Relaxed surfaces of InMo3F12 (R-3)

Miller indices refer to the conventional cell with roughly a = 5.2 Å, c = 29.1 Å. A slab's termination, or an adsorbate's site, needn't be the most stable one. Unless it was free, the lattice is the bulk crystal's, which may come from another functional.

A (10-14) slab (36 F, 3 In and 9 Mo atoms, net moment 9 μB), relaxed in r2SCAN:
48
Lattice="5.2074 0 0 0 11.4185 0 0 0 26.0749" pbc="T T F"
F 1.807 10.632 7.394
F 1.17 2.892 8.034
F 3.519 8.503 8.436
F 3.751 5.622 8.637
F 4.212 0.006 8.721
F 3.725 2.805 8.716
Mo 4.917 7.262 9.142
Mo 2.553 10.235 9.108
In 2.328 4.168 9.298
Mo 0.068 1.67 9.378
F 1.247 5.936 9.406
F 0.943 8.854 9.433
F 1.654 0.491 9.897
F 0.831 3.245 10.436
F 4.49 6.889 11.044
F 4.416 1.07 11.141
F 3.253 9.703 11.053
F 3.262 4.172 11.17
F 1.676 7.737 12.471
F 0.919 10.611 12.538
F 1.697 2.04 12.649
F 0.945 4.915 12.593
Mo 0 0.96 13.037
In 0 6.669 13.037
Mo 2.598 9.526 12.969
Mo 2.61 3.812 13.106
F 3.51 11.298 13.426
F 4.289 2.727 13.537
F 4.262 8.423 13.482
F 3.532 5.6 13.604
F 0.791 0.849 14.934
F 1.945 9.166 14.905
F 1.955 3.635 15.022
F 0.718 6.449 15.031
F 4.377 10.093 15.639
F 3.553 1.428 16.178
F 4.264 4.484 16.642
Mo 5.14 0.249 16.697
F 3.96 7.401 16.669
In 2.879 9.17 16.777
Mo 0.291 6.076 16.933
Mo 2.654 3.103 16.967
F 0.995 1.914 17.354
F 1.456 7.716 17.438
F 1.482 10.533 17.359
F 1.688 4.834 17.639
F 4.037 10.446 18.041
F 3.4 2.705 18.681

A (10-14) slab (36 F, 3 In and 9 Mo atoms, net moment 9.8 μB), relaxed in r2SCAN with the first 16 atoms held:
48
Lattice="5.2074 0 0 0 11.4185 0 0 0 24.7167" pbc="T T F"
F 1.879 2.615 11.124
F 0.7 5.478 11.138
F 1.903 8.316 11.145
F 0.725 11.178 11.159
F 3.556 0.605 12.524
F 4.281 3.484 12.526
F 3.557 6.344 12.537
F 4.257 9.185 12.548
In 2.604 2.375 13.058
Mo 0 5.241 13.051
Mo 2.604 8.084 13.058
Mo 0 10.927 13.066
F 0.927 1.266 13.59
F 1.651 4.145 13.593
F 0.95 6.983 13.569
F 1.651 9.824 13.579
F 4.222 0.198 7.534
F 3.325 3.066 7.526
F 4.469 5.852 7.495
F 3.35 8.688 7.546
F 1.003 3.955 8.769
F 1.619 6.829 8.818
F 1.021 9.611 8.792
F 1.714 1.107 8.869
Mo 2.652 2.801 9.214
Mo 5.182 5.638 9.2
Mo 2.639 8.495 9.225
In 5.159 11.374 9.201
F 3.558 4.503 9.808
F 4.224 7.317 9.814
F 4.23 1.748 9.915
F 3.566 10.086 9.938
F 4.205 4.974 14.845
F 3.662 2.315 14.862
F 3.119 7.992 15.045
F 4.646 10.615 15.01
Mo 3.855 9.356 16.449
In 3.878 3.657 16.479
F 2.335 10.738 16.525
F 0.175 7.998 16.58
F 2.13 2.535 16.901
F 0.371 4.787 17.006
Mo 1.007 0.791 17.164
Mo 1.502 6.524 17.199
F 4.75 2.182 17.632
F 2.971 5.123 17.612
F 2.813 8.093 17.677
F 4.888 10.655 17.653

A (0001) slab (48 F, 4 In and 12 Mo atoms, net moment 8 μB), relaxed in r2SCAN:
64
Lattice="5.2074 0 0 0 9.0194 0 0 0 33.9941" pbc="T T F"
In 0.031 0.104 6.977
F 1.726 8.784 8.514
F 4.538 1.554 8.582
F 1.631 2.965 8.749
F 4.341 4.33 8.711
F 1.818 6.093 8.711
F 4.213 7.661 8.702
Mo 0.036 3.048 9.681
Mo 2.605 7.45 9.678
F 3.183 8.927 10.95
F 0.893 1.682 10.982
F 3.682 2.789 10.968
F 0.739 4.515 10.967
F 3.57 6.154 10.96
F 1.028 7.393 10.952
Mo 2.588 1.49 12.127
Mo 0.026 6.018 12.14
F 1.617 0.159 13.337
F 4.232 1.325 13.337
F 1.946 3.018 13.324
F 4.277 4.67 13.345
F 4.507 7.515 13.345
F 1.673 5.883 13.355
Mo 2.624 4.516 14.549
Mo 5.191 9.014 14.561
F 0.721 1.486 15.768
F 3.545 3.139 15.763
F 0.97 4.391 15.764
F 3.329 5.998 15.784
F 0.916 7.648 15.782
F 3.544 8.897 15.782
In 0.013 3.011 16.989
In 2.591 7.512 17.005
F 1.883 0.018 18.226
F 4.267 1.626 18.212
F 1.687 2.875 18.212
F 4.482 4.524 18.21
F 1.634 6.132 18.231
F 4.266 7.384 18.231
Mo 2.62 1.509 19.433
Mo 5.187 6.006 19.445
F 3.304 3.007 20.649
F 0.931 4.64 20.639
F 3.534 5.853 20.649
F 3.579 0.178 20.657
F 0.987 1.344 20.658
F 0.658 7.504 20.67
Mo 0.016 0.013 21.867
Mo 2.578 4.504 21.855
F 4.628 1.596 23.045
F 1.576 3.13 23.042
F 4.242 4.369 23.035
F 1.865 6.008 23.027
F 4.129 7.734 23.026
F 1.711 8.841 23.012
Mo 5.206 3.073 24.316
Mo 2.567 7.475 24.314
F 0.973 7.558 25.245
F 3.598 2.861 25.292
F 0.786 4.429 25.283
F 3.47 6.193 25.283
F 3.273 8.969 25.412
F 0.878 1.739 25.48
In 2.573 1.4 27.018

A (10-11) slab (36 F, 3 In and 9 Mo atoms, net moment 7 μB), relaxed in r2SCAN with the first 21 atoms held:
48
Lattice="5.2074 0 0 -2.6037 9.8228 0 0 0 29.0633" pbc="T T F"
F 0.7 4.296 11.747
F 4.281 1.919 12.246
In 2.604 0.69 12.303
F -1.677 9.284 12.361
F 1.903 6.907 12.86
Mo 0 3.332 13.415
F 3.557 4.548 13.373
F 1.651 2.111 13.486
F 0.725 9.537 13.991
Mo 2.604 5.947 14.532
F -0.95 7.159 14.492
F 0.95 4.734 14.572
F 4.483 2.357 15.073
Mo 0 8.561 15.648
F -1.651 9.782 15.577
F 1.651 7.345 15.69
F 3.304 4.986 16.203
F 1.677 2.609 16.703
F 3.53 0.152 16.817
In 0 1.38 16.76
F -0.7 7.597 17.317
In 0.237 0.283 7.632
F 2.237 1.752 7.707
F 3.845 4.641 8.383
F 1.153 3.907 9.046
F 4.553 1.832 9.197
Mo 2.904 2.897 9.152
F -1.978 8.778 9.51
F 1.478 6.464 10.013
Mo -0.119 5.113 10.076
F 2.042 1.562 10.466
F 3.483 4.006 10.733
F -1.082 6.57 11.134
Mo 2.545 7.864 11.145
F 0.916 9.081 11.124
F 4.271 2.888 17.864
Mo 2.649 4.04 17.913
F 1.122 5.355 17.892
F 1.755 7.888 18.36
F 0.475 0.527 18.629
F 3.734 5.427 19.003
Mo 0.108 6.79 18.982
F 1.929 3.246 19.439
F 3.236 0.101 19.74
F -1.254 7.954 19.939
Mo 2.229 9.017 19.967
F 1.289 7.272 20.697
F -2.388 9.807 21.518

A (10-17) slab (48 F, 4 In and 12 Mo atoms, net moment 10 μB), relaxed in r2SCAN with the first 29 atoms held:
64
Lattice="5.2074 0 0 -2.6037 14.3162 0 0 0 29.0705" pbc="T T F"
F 3.304 0.218 11.854
F 1.653 4.167 12.22
Mo 2.604 5.984 12.252
F 3.53 7.818 12.287
F 1.879 11.772 12.607
F 0.953 1.428 12.97
Mo 0 3.243 13.006
F 4.254 5.059 13.042
F 0.725 9.031 13.406
F -0.927 12.985 13.725
Mo 2.604 0.502 13.761
F 3.554 2.319 13.793
F 1.903 6.269 14.158
F -1.651 10.21 14.494
In 2.604 12.059 14.535
F 1.651 13.907 14.577
F 0.7 3.533 14.912
F -0.95 7.482 15.278
Mo 0 9.299 15.31
F 0.927 11.133 15.345
F 1.879 0.771 15.665
F 3.557 4.742 16.028
Mo 2.604 6.558 16.064
F 1.651 8.374 16.1
F -1.879 12.345 16.463
F 4.281 1.983 16.783
Mo 0 3.817 16.818
F 0.95 5.634 16.851
F -0.7 9.583 17.216
F 0.778 2.163 7.543
In 2.577 5.62 8.199
F 3.611 3.522 8.454
F -1.924 11.259 8.851
F 4.17 0.825 9.185
Mo -0.019 2.66 9.173
F 0.913 4.415 9.232
F 0.896 12.464 9.907
Mo -0.04 14.246 10.028
F 1.564 1.702 10.097
F 3.338 5.84 10.399
F 1.556 9.616 10.515
Mo 2.553 11.47 10.614
F -1.688 13.293 10.746
F 4.511 2.928 11.104
F 0.942 6.906 11.357
F -1.015 10.456 11.381
In 0.021 8.715 11.536
In 2.625 1.061 17.559
F 1.657 2.858 17.629
F 1.133 13.655 17.707
F 3.197 6.619 18.069
F 0.977 7.99 18.449
F 1.719 10.766 18.399
Mo 2.721 12.559 18.497
F 1.137 0.08 18.553
F 4.443 3.907 18.552
Mo 0.096 9.709 19.082
F -0.881 11.528 19.225
F 3.506 8.89 19.578
Mo 2.275 7.298 19.823
F 1.147 5.86 20.032
F 2.032 12.869 20.226
F 1.102 8.812 20.74
F 3.499 6.757 21.095
